Relaxed structures from a DFT study of interstitial N at the coincidence interface of C54 TiSi2(001) with Si-terminated 3C-SiC(111)

They can include metastable forms and reference structures, such as a clean host or a free molecule. Learned potentials proposed many of the starting structures, and made any amorphous part.

A periodic cell (C28NSi70Ti21), relaxed in r2SCAN with the first 23 atoms held:
120
Lattice="7.1153 4.1324 0 -7.1577 4.1324 0 -0.29 -1.2874 25.1803" pbc="T T T"
Si -1.06 2.913 21.237
Si 0.956 5.28 21.221
Si -0.024 -0.039 21.256
Si 2.013 2.316 21.264
Si -4.133 3.515 21.3
Si 4.022 4.667 21.301
Si -2.12 5.855 21.264
C 3.356 1.147 21.791
C 0.277 1.771 21.862
C -2.76 2.281 21.937
C -5.852 2.922 21.937
C 5.426 3.492 21.93
C 2.333 4.121 21.936
C -0.731 4.649 21.858
Ti -1.344 1.059 23.666
Si -1.376 4.418 23.725
Si 1.046 -0.406 23.824
Si 0.933 2.021 23.757
Si 5.71 2.688 23.832
Si -3.173 2.805 23.844
Si 2.775 3.618 23.831
Ti 0.907 5.341 23.764
Ti 3.352 1.139 23.972
Ti 0.066 4.519 0.607
Si -2.316 3.024 0.729
Ti -4.603 4.493 0.732
Ti 4.745 4.536 0.718
Si 2.481 5.987 0.743
Si 0.119 1.78 0.759
Si 0.01 7.259 0.782
Si 2.392 3.098 0.878
Si -2.269 5.947 0.877
Si 0.01 3.147 2.833
Si 0.077 5.905 2.846
Ti 0.071 0.395 2.889
Si -2.267 1.768 2.886
Si 2.456 1.758 2.9
Si -4.761 3.143 2.894
Si 4.786 3.171 2.895
Ti -2.334 4.495 2.88
Ti 2.411 4.559 2.898
Si -1.144 1.093 4.98
Ti -3.499 2.503 4.996
Ti 1.24 2.492 4.988
Si -5.855 3.871 5.021
Si -1.091 3.913 4.981
Si 3.635 3.876 5.006
Si -3.546 5.234 5.011
Si 1.195 5.236 5.032
Ti -1.143 6.617 4.987
Si 1.213 1.088 7.117
Ti -1.146 2.511 7.053
Ti 3.612 2.509 7.14
Si -3.516 3.907 7.135
Si 1.24 3.873 7.128
Si 6.014 3.912 7.085
Si -1.232 5.245 7.13
Si 3.553 5.247 7.09
Ti 1.169 6.633 7.202
Si 0.034 1.795 9.15
Si -2.344 3.131 9.187
Ti 0.036 4.582 9.241
Ti 4.767 4.578 9.181
Si 2.377 3.164 9.3
Ti -4.714 4.556 9.328
Si -2.337 6.044 9.302
Si 2.488 5.951 9.264
Si -0.118 7.437 9.368
Si 0.283 3.022 11.21
Si 0.703 0.384 11.335
Si -2.358 1.739 11.31
Ti -2.16 4.496 11.276
Si 3.016 2.009 11.397
Si -4.399 3.078 11.468
Ti 2.476 4.51 11.52
Si 0.275 5.783 11.501
Ti 5.431 3.221 11.682
N -1.212 2.842 12.181
Si 0.076 -0.082 13.723
Si 2.071 2.236 13.687
Si 4.077 4.68 13.723
Si -2.084 5.729 13.731
Si -4.106 3.46 13.793
Si 0.953 5.257 13.774
Si -1.047 2.854 13.896
C 5.44 3.441 14.255
C 2.36 4.051 14.287
C 0.352 1.688 14.37
C -2.741 2.279 14.44
C -5.795 2.864 14.431
C -0.704 4.615 14.434
C -3.773 5.22 14.434
Si 5.417 3.462 16.209
Si 2.35 4.06 16.227
Si 0.342 1.688 16.265
Si -2.752 2.283 16.298
Si -5.804 2.878 16.291
Si -0.719 4.649 16.295
Si -3.776 5.237 16.287
C 3.718 2.893 16.848
C 1.688 0.516 16.906
C -1.373 1.095 16.858
C -4.446 1.684 16.888
C 0.656 3.47 16.868
C -2.42 4.058 16.906
C -0.394 6.428 16.876
Si 1.683 0.533 18.783
Si -1.385 1.11 18.754
Si -4.441 1.702 18.772
Si 3.708 2.899 18.755
Si 0.641 3.475 18.753
Si -2.431 4.073 18.779
Si -0.404 6.446 18.758
C -0.02 -0.051 19.379
C 2.001 2.322 19.369
C -1.071 2.885 19.358
C -4.124 3.462 19.398
C 4.039 4.657 19.4
C 0.966 5.256 19.365
C -2.086 5.856 19.371

A periodic cell (C28NSi70Ti21), relaxed in r2SCAN with the first 23 atoms held:
120
Lattice="7.1153 4.1324 0 -7.1577 4.1324 0 -0.29 -1.2874 25.1803" pbc="T T T"
Si -1.06 2.913 21.237
Si 0.956 5.28 21.221
Si -0.024 -0.039 21.256
Si 2.013 2.316 21.264
Si -4.133 3.515 21.3
Si 4.022 4.667 21.301
Si -2.12 5.855 21.264
C 3.356 1.147 21.791
C 0.277 1.771 21.862
C -2.76 2.281 21.937
C -5.852 2.922 21.937
C 5.426 3.492 21.93
C 2.333 4.121 21.936
C -0.731 4.649 21.858
Ti -1.344 1.059 23.666
Si -1.376 4.418 23.725
Si 1.046 -0.406 23.824
Si 0.933 2.021 23.757
Si 5.71 2.688 23.832
Si -3.173 2.805 23.844
Si 2.775 3.618 23.831
Ti 0.907 5.341 23.764
Ti 3.352 1.139 23.972
Ti 0.098 4.501 0.605
Si -2.285 3.007 0.727
Ti -4.573 4.467 0.718
Ti 4.774 4.511 0.724
Si 2.513 5.973 0.735
Si 0.147 1.754 0.751
Si 0.045 7.234 0.782
Si 2.426 3.068 0.876
Si -2.24 5.919 0.871
Si 0.149 3.105 2.83
Si 0.208 5.865 2.829
Ti 0.203 0.362 2.879
Si -2.135 1.736 2.879
Si 2.598 1.714 2.885
Si -4.621 3.104 2.886
Si 4.931 3.127 2.894
Ti -2.191 4.453 2.875
Ti 2.558 4.517 2.877
Si -1.002 1.027 4.984
Ti -3.362 2.416 4.997
Ti 1.392 2.41 4.98
Si -5.718 3.813 4.981
Si -0.944 3.816 4.985
Si 3.784 3.799 4.992
Si 1.347 5.149 4.974
Si -3.387 5.153 4.997
Ti -0.993 6.537 4.979
Si 1.463 1.006 7.117
Ti -0.901 2.41 7.101
Ti 3.875 2.408 7.107
Si -3.267 3.82 7.121
Si 1.491 3.813 7.066
Si 6.27 3.824 7.07
Si -0.975 5.131 7.113
Si 3.839 5.146 7.107
Ti 1.478 6.535 7.063
Si 0.153 7.062 9.086
Si 0.362 1.809 9.2
Si -2.111 3.06 9.233
Si 2.638 3.132 9.152
Ti 0.31 4.477 9.22
Ti 5.081 4.473 9.234
Si 2.723 5.88 9.197
Ti -4.497 4.472 9.293
Si -2.018 5.918 9.328
Si 0.477 0.161 10.944
Si 3.223 2.056 11.175
Si 0.24 3.128 11.335
Ti 2.565 4.517 11.349
Si -2.31 1.708 11.393
Ti -2.057 4.405 11.379
Si -4.331 3.05 11.456
Si 0.253 5.73 11.454
Ti 5.378 3.35 11.895
N 1.768 2.604 12.118
Si -1.157 2.972 13.721
Si 3.962 4.732 13.735
Si -0.071 0.003 13.758
Si 1.896 2.389 13.845
Si -4.213 3.509 13.765
Si 0.87 5.321 13.792
Si -2.191 5.765 13.762
C 5.322 3.483 14.298
C 0.208 1.77 14.374
C -2.829 2.35 14.406
C -5.901 2.943 14.41
C 2.253 4.144 14.412
C -3.917 5.297 14.391
C -0.788 4.691 14.457
Si 5.337 3.504 16.223
Si 0.23 1.749 16.27
Si -2.817 2.339 16.274
Si -5.882 2.933 16.283
Si 2.276 4.129 16.29
Si -0.788 4.694 16.307
Si -3.866 5.289 16.275
C 1.603 0.57 16.895
C -1.458 1.14 16.866
C -4.51 1.753 16.901
C 3.645 2.933 16.87
C 0.579 3.514 16.896
C -2.496 4.111 16.894
C -0.461 6.475 16.883
Si 1.635 0.564 18.778
Si -1.435 1.138 18.757
Si -4.48 1.741 18.777
Si 3.666 2.92 18.764
Si 0.594 3.501 18.766
Si -2.477 4.103 18.774
Si -0.444 6.474 18.761
C -0.06 -0.025 19.381
C 1.962 2.345 19.376
C -1.115 2.909 19.363
C -4.163 3.493 19.401
C 3.999 4.68 19.404
C 0.932 5.283 19.37
C -2.119 5.878 19.375

A periodic cell (C28NSi70Ti21), relaxed in r2SCAN with the first 23 atoms held:
120
Lattice="7.1153 4.1324 0 -7.1577 4.1324 0 -0.29 -1.2874 25.1803" pbc="T T T"
Si -1.06 2.913 21.237
Si 0.956 5.28 21.221
Si -0.024 -0.039 21.256
Si 2.013 2.316 21.264
Si -4.133 3.515 21.3
Si 4.022 4.667 21.301
Si -2.12 5.855 21.264
C 3.356 1.147 21.791
C 0.277 1.771 21.862
C -2.76 2.281 21.937
C -5.852 2.922 21.937
C 5.426 3.492 21.93
C 2.333 4.121 21.936
C -0.731 4.649 21.858
Ti -1.344 1.059 23.666
Si -1.376 4.418 23.725
Si 1.046 -0.406 23.824
Si 0.933 2.021 23.757
Si 5.71 2.688 23.832
Si -3.173 2.805 23.844
Si 2.775 3.618 23.831
Ti 0.907 5.341 23.764
Ti 3.352 1.139 23.972
Ti 0.081 4.522 0.607
Si -2.303 3.026 0.731
Ti -4.59 4.492 0.729
Ti 4.759 4.536 0.723
Si 2.494 5.99 0.741
Si 0.133 1.782 0.758
Si 0.022 7.259 0.786
Si 2.407 3.097 0.879
Si -2.255 5.945 0.877
Si 0.053 3.145 2.836
Si 0.122 5.902 2.843
Ti 0.116 0.396 2.889
Si -2.222 1.77 2.889
Si 2.504 1.755 2.898
Si -4.703 3.139 2.891
Si 4.835 3.165 2.9
Ti -2.287 4.494 2.883
Ti 2.462 4.554 2.896
Si -1.09 1.087 4.983
Ti -3.448 2.494 5.008
Ti 1.297 2.494 4.989
Si -5.804 3.865 4.995
Si -1.032 3.914 4.989
Si 3.697 3.87 5.008
Si -3.487 5.233 5.014
Si 1.246 5.222 5.014
Ti -1.086 6.61 4.996
Si 1.314 1.065 7.089
Ti -1.091 2.502 7.059
Ti 3.685 2.499 7.148
Si -3.427 3.906 7.14
Si 1.331 3.899 7.141
Si 6.1 3.884 7.092
Si 3.644 5.224 7.11
Ti 1.298 6.621 7.134
Si -1.14 5.244 7.158
Si 0.252 2.049 9.018
Si -2.25 3.153 9.219
Ti 4.896 4.581 9.184
Si 0.009 7.274 9.196
Ti -4.645 4.564 9.338
Ti 0.146 4.631 9.329
Si 2.571 5.949 9.259
Si -2.287 6.042 9.334
Si 2.536 3.197 9.355
Si 0.518 0.733 10.919
Si -2.348 1.746 11.323
Ti -2.139 4.543 11.33
Si 0.102 3.128 11.392
Si 2.869 1.942 11.454
Si -4.291 3.049 11.476
Ti 2.432 4.543 11.528
Ti 5.186 3.297 11.637
Si 0.249 5.958 11.56
N 0.068 -0.467 12.121
Si 2.044 2.243 13.701
Si -1.049 2.923 13.686
Si 4.053 4.701 13.706
Si -2.125 5.744 13.746
Si 0.007 -0.122 13.833
Si -4.142 3.461 13.798
Si 0.909 5.276 13.81
C 0.307 1.681 14.3
C 5.383 3.446 14.315
C 2.324 4.07 14.281
C -2.74 2.307 14.383
C -0.738 4.64 14.445
C -3.807 5.223 14.447
C -5.819 2.873 14.479
Si 0.305 1.702 16.233
Si 5.372 3.467 16.236
Si 2.326 4.072 16.224
Si -2.754 2.3 16.262
Si -5.82 2.882 16.32
Si -0.748 4.653 16.296
Si -3.804 5.242 16.296
C 1.657 0.53 16.905
C -1.395 1.107 16.853
C -4.451 1.692 16.884
C 3.683 2.898 16.864
C 0.632 3.473 16.858
C -2.443 4.064 16.908
C -0.419 6.433 16.889
Si 0.627 3.477 18.747
Si 1.664 0.542 18.782
Si -1.398 1.119 18.751
Si -4.446 1.706 18.768
Si 3.689 2.902 18.761
Si -2.446 4.075 18.779
Si -0.419 6.449 18.763
C -0.034 -0.046 19.381
C 1.985 2.327 19.374
C -1.083 2.89 19.36
C -4.138 3.467 19.397
C 4.03 4.661 19.402
C 0.958 5.259 19.363
C -2.1 5.859 19.374

A periodic cell (C28NSi70Ti21), relaxed in r2SCAN with the first 23 atoms held:
120
Lattice="7.1153 4.1324 0 -7.1577 4.1324 0 -0.29 -1.2874 25.1803" pbc="T T T"
Si -1.06 2.913 21.237
Si 0.956 5.28 21.221
Si -0.024 -0.039 21.256
Si 2.013 2.316 21.264
Si -4.133 3.515 21.3
Si 4.022 4.667 21.301
Si -2.12 5.855 21.264
C 3.356 1.147 21.791
C 0.277 1.771 21.862
C -2.76 2.281 21.937
C -5.852 2.922 21.937
C 5.426 3.492 21.93
C 2.333 4.121 21.936
C -0.731 4.649 21.858
Ti -1.344 1.059 23.666
Si -1.376 4.418 23.725
Si 1.046 -0.406 23.824
Si 0.933 2.021 23.757
Si 5.71 2.688 23.832
Si -3.173 2.805 23.844
Si 2.775 3.618 23.831
Ti 0.907 5.341 23.764
Ti 3.352 1.139 23.972
Ti 0.03 4.482 0.6
Si -2.35 2.993 0.72
Ti -4.632 4.463 0.724
Ti 4.715 4.505 0.71
Si 2.446 5.956 0.742
Si 0.089 1.751 0.758
Si -0.02 7.226 0.775
Si 2.365 3.069 0.87
Si -2.298 5.913 0.876
Si -0.058 3.109 2.825
Si 0.01 5.863 2.836
Ti 0.002 0.354 2.881
Si -2.333 1.729 2.874
Si 2.378 1.72 2.886
Si -4.832 3.107 2.877
Si 4.721 3.138 2.882
Ti -2.399 4.455 2.875
Ti 2.342 4.524 2.885
Si -1.239 1.024 4.963
Ti -3.594 2.437 4.97
Ti 1.147 2.428 4.978
Si -5.952 3.803 5.012
Si -1.181 3.839 4.988
Si 3.543 3.811 4.982
Si -3.635 5.186 4.982
Si 1.099 5.163 5.019
Ti -1.234 6.539 4.968
Ti -1.275 2.425 7.048
Si 5.911 3.814 7.044
Si 3.414 5.187 7.04
Si 1.067 1.032 7.104
Ti 3.486 2.445 7.112
Si 1.102 3.804 7.136
Si -3.697 3.853 7.071
Si -1.323 5.178 7.145
Ti 1.052 6.558 7.189
Ti 4.614 4.455 9.046
Si -2.53 3.189 9.057
Si -0.111 1.695 9.182
Si 2.203 3.038 9.277
Ti -4.894 4.466 9.303
Ti -0.089 4.472 9.319
Si 2.362 5.841 9.286
Si -2.515 5.918 9.274
Si -0.249 7.369 9.312
Si -2.401 1.807 11.042
Si 2.848 1.859 11.32
Ti -2.331 4.364 11.326
Si 0.594 0.282 11.385
Si -0.122 2.923 11.415
Si -4.55 3.019 11.447
Ti 5.344 3.041 11.461
Ti 2.343 4.376 11.481
Si 0.215 5.694 11.555
N 4.33 4.661 12.159
Si 2.096 2.269 13.702
Si -2.031 5.766 13.728
Si 0.096 -0.057 13.751
Si -0.959 2.943 13.76
Si -4.054 3.479 13.767
Si 0.995 5.283 13.8
Si 4.161 4.691 13.857
C 2.416 4.081 14.309
C 0.384 1.722 14.366
C -2.666 2.322 14.398
C -5.747 2.894 14.426
C 5.491 3.456 14.356
C -3.738 5.244 14.416
C -0.657 4.666 14.46
Si 2.379 4.074 16.245
Si 0.363 1.714 16.262
Si -2.697 2.318 16.28
Si -5.767 2.898 16.294
Si 5.462 3.467 16.26
Si -0.685 4.668 16.308
Si -3.751 5.256 16.282
C 1.713 0.536 16.902
C -1.342 1.118 16.869
C -4.402 1.707 16.878
C 3.745 2.903 16.866
C 0.685 3.486 16.878
C -2.39 4.082 16.906
C -0.349 6.439 16.904
Si 1.699 0.544 18.782
Si -1.367 1.125 18.76
Si -4.416 1.715 18.768
Si 3.723 2.905 18.763
Si 0.658 3.484 18.759
Si -2.415 4.085 18.78
Si -0.379 6.454 18.772
C -0.004 -0.041 19.383
C 2.013 2.33 19.374
C -1.057 2.897 19.361
C -4.109 3.472 19.398
C 4.055 4.666 19.401
C 0.989 5.264 19.37
C -2.069 5.865 19.376

A periodic cell (C28NSi70Ti21), relaxed in r2SCAN with the first 23 atoms held:
120
Lattice="7.1153 4.1324 0 -7.1577 4.1324 0 -0.29 -1.2874 25.1803" pbc="T T T"
Si -1.06 2.913 21.237
Si 0.956 5.28 21.221
Si -0.024 -0.039 21.256
Si 2.013 2.316 21.264
Si -4.133 3.515 21.3
Si 4.022 4.667 21.301
Si -2.12 5.855 21.264
C 3.356 1.147 21.791
C 0.277 1.771 21.862
C -2.76 2.281 21.937
C -5.852 2.922 21.937
C 5.426 3.492 21.93
C 2.333 4.121 21.936
C -0.731 4.649 21.858
Ti -1.344 1.059 23.666
Si -1.376 4.418 23.725
Si 1.046 -0.406 23.824
Si 0.933 2.021 23.757
Si 5.71 2.688 23.832
Si -3.173 2.805 23.844
Si 2.775 3.618 23.831
Ti 0.907 5.341 23.764
Ti 3.352 1.139 23.972
Ti 0.005 4.454 0.601
Si -2.374 2.967 0.717
Ti -4.654 4.439 0.728
Ti 4.694 4.482 0.712
Si 2.424 5.931 0.747
Si 0.071 1.724 0.761
Si -0.038 7.202 0.775
Si 2.344 3.043 0.87
Si -2.319 5.89 0.879
Si -0.104 3.074 2.824
Si -0.037 5.831 2.841
Ti -0.044 0.322 2.887
Si -2.377 1.701 2.883
Si 2.336 1.69 2.892
Si -4.874 3.075 2.877
Si 4.673 3.105 2.884
Ti -2.445 4.422 2.872
Ti 2.298 4.491 2.888
Si -1.302 0.963 4.976
Ti -3.656 2.384 4.979
Ti 1.087 2.373 4.977
Si -6.012 3.74 5.014
Si -1.243 3.785 4.988
Si 3.485 3.758 4.987
Si -3.699 5.118 4.991
Si 1.037 5.115 5.017
Ti -1.299 6.486 4.974
Si 1.012 0.951 7.095
Ti -1.35 2.357 7.059
Ti 3.402 2.385 7.117
Si 1.022 3.747 7.117
Si 5.819 3.75 7.075
Si -3.751 3.781 7.113
Si -1.428 5.114 7.129
Si 3.329 5.125 7.053
Ti 0.954 6.497 7.209
Si -0.114 1.647 9.122
Si -2.63 2.962 9.115
Ti 4.495 4.41 9.101
Si 2.116 3.015 9.292
Ti -0.218 4.324 9.258
Ti -4.976 4.391 9.342
Si 2.212 5.755 9.273
Si -2.603 5.858 9.262
Si -0.339 7.261 9.413
Si -2.603 1.61 11.236
Ti -2.464 4.283 11.219
Si 2.693 1.884 11.332
Si 0.474 0.393 11.39
Si -0.173 2.858 11.419
Ti 5.116 3.286 11.438
Si -0.02 5.513 11.438
Si -4.601 2.901 11.481
Ti 2.219 4.396 11.561
N -1.552 5.702 12.283
Si 2.13 2.292 13.692
Si 4.151 4.72 13.663
Si 0.126 -0.014 13.752
Si -0.914 2.943 13.767
Si -4.041 3.497 13.75
Si 1.022 5.3 13.8
Si -1.933 5.825 13.943
C -2.644 2.334 14.35
C 5.507 3.518 14.342
C 2.433 4.101 14.277
C 0.428 1.745 14.387
C -5.735 2.917 14.427
C -3.674 5.273 14.394
C -0.605 4.659 14.517
Si -2.684 2.326 16.248
Si 2.404 4.096 16.225
Si 0.39 1.737 16.272
Si -5.755 2.915 16.292
Si 5.467 3.526 16.257
Si -0.648 4.668 16.345
Si -3.723 5.272 16.28
C 1.739 0.553 16.898
C -1.324 1.15 16.872
C -4.385 1.723 16.865
C 3.762 2.926 16.857
C 0.721 3.5 16.896
C -2.372 4.088 16.9
C -0.342 6.465 16.897
Si 1.714 0.554 18.782
Si -1.358 1.142 18.761
Si -4.405 1.724 18.762
Si 3.733 2.917 18.761
Si 0.677 3.494 18.769
Si -2.406 4.091 18.777
Si -0.372 6.469 18.769
C 0.005 -0.028 19.379
C 2.027 2.337 19.377
C -1.046 2.909 19.363
C -4.1 3.479 19.395
C 4.064 4.676 19.399
C 0.998 5.276 19.367
C -2.062 5.873 19.371

A periodic cell (C28NSi70Ti21), relaxed in r2SCAN with the first 23 atoms held:
120
Lattice="7.1153 4.1324 0 -7.1577 4.1324 0 -0.29 -1.2874 25.1803" pbc="T T T"
Si -1.06 2.913 21.237
Si 0.956 5.28 21.221
Si -0.024 -0.039 21.256
Si 2.013 2.316 21.264
Si -4.133 3.515 21.3
Si 4.022 4.667 21.301
Si -2.12 5.855 21.264
C 3.356 1.147 21.791
C 0.277 1.771 21.862
C -2.76 2.281 21.937
C -5.852 2.922 21.937
C 5.426 3.492 21.93
C 2.333 4.121 21.936
C -0.731 4.649 21.858
Ti -1.344 1.059 23.666
Si -1.376 4.418 23.725
Si 1.046 -0.406 23.824
Si 0.933 2.021 23.757
Si 5.71 2.688 23.832
Si -3.173 2.805 23.844
Si 2.775 3.618 23.831
Ti 0.907 5.341 23.764
Ti 3.352 1.139 23.972
Ti 0.019 4.44 0.606
Si -2.361 2.955 0.722
Ti -4.642 4.422 0.729
Ti 4.709 4.466 0.724
Si 2.439 5.917 0.749
Si 0.087 1.706 0.762
Si -0.022 7.186 0.781
Si 2.358 3.025 0.873
Si -2.306 5.875 0.882
Si -0.038 3.049 2.832
Si 0.031 5.805 2.845
Ti 0.022 0.299 2.893
Si -2.311 1.681 2.899
Si 2.413 1.662 2.894
Si -4.798 3.047 2.889
Si 4.744 3.078 2.9
Ti -2.372 4.398 2.881
Ti 2.372 4.462 2.894
Si -1.226 0.925 4.996
Ti -3.586 2.333 5.013
Ti 1.164 2.317 4.981
Si -5.933 3.699 5.005
Si -1.17 3.736 4.999
Si 3.553 3.707 5.008
Si -3.622 5.066 5.005
Si 1.115 5.057 5.005
Ti -1.222 6.445 4.991
Si 1.135 0.876 7.101
Ti -1.246 2.313 7.093
Ti 3.545 2.313 7.139
Si 1.183 3.684 7.088
Si 5.935 3.709 7.107
Si -1.325 5.056 7.131
Si 3.482 5.055 7.101
Si -3.629 3.731 7.159
Ti 1.09 6.442 7.151
Si 0.035 1.685 9.111
Si -2.495 2.927 9.217
Si 2.28 2.913 9.25
Ti -0.061 4.285 9.184
Ti 4.666 4.335 9.194
Si 2.318 5.703 9.237
Si -0.22 7.062 9.348
Ti -4.89 4.321 9.395
Si -2.451 5.793 9.381
Si 0.289 0.478 11.201
Si -0.254 5.583 11.235
Si -2.616 1.535 11.309
Ti 2.293 4.286 11.35
Si 2.883 1.856 11.428
Si -4.689 2.81 11.447
Si -0.133 2.951 11.357
Ti -2.469 4.213 11.426
Ti 5.158 3.22 11.708
N 1.207 5.804 12.213
Si 0.052 0.012 13.717
Si 2.065 2.333 13.71
Si -0.99 3.006 13.703
Si 4.084 4.757 13.706
Si -2.096 5.763 13.736
Si -4.043 3.582 13.788
Si 1.033 5.418 13.902
C 5.432 3.501 14.239
C 0.341 1.776 14.337
C 2.371 4.151 14.324
C -2.686 2.368 14.384
C -0.645 4.74 14.414
C -5.758 3.023 14.469
C -3.773 5.323 14.475
Si 0.336 1.76 16.247
Si 5.421 3.519 16.204
Si 2.367 4.121 16.246
Si -2.717 2.348 16.263
Si -5.781 2.983 16.318
Si -0.695 4.717 16.283
Si -3.77 5.309 16.313
C -1.362 1.15 16.848
C 1.692 0.602 16.927
C -4.423 1.757 16.876
C 3.732 2.956 16.869
C 0.666 3.528 16.868
C -2.398 4.119 16.892
C -0.376 6.495 16.873
Si -1.379 1.145 18.749
Si 1.686 0.58 18.794
Si -4.427 1.743 18.765
Si 3.717 2.937 18.765
Si 0.646 3.51 18.752
Si -2.419 4.107 18.772
Si -0.396 6.484 18.756
C -0.016 -0.019 19.381
C 2.007 2.361 19.377
C -1.065 2.915 19.357
C -4.117 3.498 19.395
C 4.047 4.691 19.401
C 0.975 5.29 19.361
C -2.078 5.886 19.371

A slab (C28NSi70Ti21, net moment 1 μB), relaxed in r2SCAN with the first 23 atoms held:
120
Lattice="7.1153 4.1324 0 -7.1577 4.1324 0 0 0 36.32" pbc="T T F"
Si 2.013 2.316 14.02
Si -1.06 2.913 13.993
Si 0.956 5.28 13.977
Si -2.12 5.855 14.02
Si -0.066 8.226 14.012
Si -4.133 3.515 14.056
Si 4.022 4.667 14.057
C -3.802 5.279 14.547
C 0.277 1.771 14.618
C -0.731 4.649 14.614
C -2.76 2.281 14.693
C 5.426 3.492 14.686
C 2.333 4.121 14.692
C 1.263 7.054 14.693
Ti -1.344 1.059 16.422
Si 0.933 2.021 16.514
Si -1.376 4.418 16.481
Ti 0.907 5.341 16.52
Si -3.173 2.805 16.6
Si 2.775 3.618 16.587
Si -6.112 3.726 16.58
Si -1.448 6.82 16.588
Ti -3.806 5.271 16.728
Si 2.006 2.318 6.502
Si -1.057 2.916 6.504
Si -4.112 3.499 6.5
Si 4.035 4.677 6.502
Si 0.969 5.273 6.504
Si -2.089 5.854 6.5
Si -0.063 8.226 6.503
C 0.304 1.733 7.103
C -2.753 2.316 7.102
C 5.397 3.494 7.097
C 2.332 4.092 7.099
C -0.728 4.682 7.11
C -3.79 5.271 7.101
C 1.302 7.046 7.101
Si 0.304 1.729 9.001
Si -2.756 2.318 8.999
Si 5.394 3.498 8.995
Si 2.331 4.09 8.997
Si -0.733 4.682 9.002
Si -3.792 5.273 8.999
Si 1.302 7.044 9
C -1.395 1.134 9.616
C 3.695 2.912 9.617
C 0.629 3.503 9.615
C -2.433 4.091 9.619
C -5.487 4.682 9.621
C 2.664 5.857 9.62
C -0.396 6.454 9.614
Si -1.398 1.134 11.506
Si 3.695 2.909 11.511
Si 0.625 3.494 11.501
Si -2.439 4.093 11.512
Si -5.484 4.683 11.516
Si 2.671 5.859 11.511
Si -0.405 6.46 11.501
C 1.986 2.336 12.121
C -1.083 2.905 12.113
C -4.131 3.482 12.143
C 0.964 5.272 12.117
C -2.089 5.87 12.121
C -0.07 8.229 12.126
C 4.029 4.672 12.152
Ti -0.23 3.202 18.559
Si -0.167 0.466 18.716
Si -2.611 1.713 18.68
Ti -4.899 3.177 18.683
Ti 4.453 3.22 18.679
Si 2.183 4.674 18.694
Si -0.288 5.941 18.739
Si 2.1 1.779 18.829
Si -2.561 4.632 18.83
Si -0.262 1.813 20.803
Ti -2.597 3.168 20.849
Si -0.19 4.58 20.808
Ti 2.149 3.232 20.857
Si -4.97 4.564 20.864
Si 4.584 4.582 20.861
Si 2.091 5.946 20.862
Si -2.638 5.974 20.866
Ti -0.243 7.334 20.862
Ti 0.968 1.133 22.969
Si -1.361 2.549 22.979
Si 3.365 2.524 22.98
Si -3.822 3.872 22.981
Si 0.917 3.87 22.989
Si 5.69 3.867 22.977
Ti -1.419 5.254 22.968
Ti 3.337 5.27 22.988
Si 0.983 6.648 22.986
Ti -1.41 1.135 25.087
Si -3.772 2.542 25.122
Si 1 2.538 25.099
Si -6.208 3.851 25.101
Si -1.482 3.867 25.127
Si 3.324 3.868 25.098
Ti -3.793 5.275 25.114
Ti 0.947 5.258 25.141
Si -1.379 6.645 25.104
Si -0.102 0.612 27.166
Si -2.63 1.798 27.213
Ti 4.568 3.205 27.193
Si 2.148 1.817 27.26
Ti -5.025 3.186 27.284
Ti -0.228 3.185 27.269
Si 2.195 4.542 27.278
Si -2.645 4.636 27.346
Si -0.39 5.804 27.285
Si 0.01 7.422 29.051
Si -4.458 4.757 29.284
Si 2.248 5.813 29.34
Ti -2.56 3.047 29.394
Si -0.208 1.846 29.519
Ti 2.22 3.167 29.532
Si 4.511 4.597 29.475
Ti -2.211 6.129 29.644
Si -0.197 4.272 29.694
N 3.928 3.335 30.55
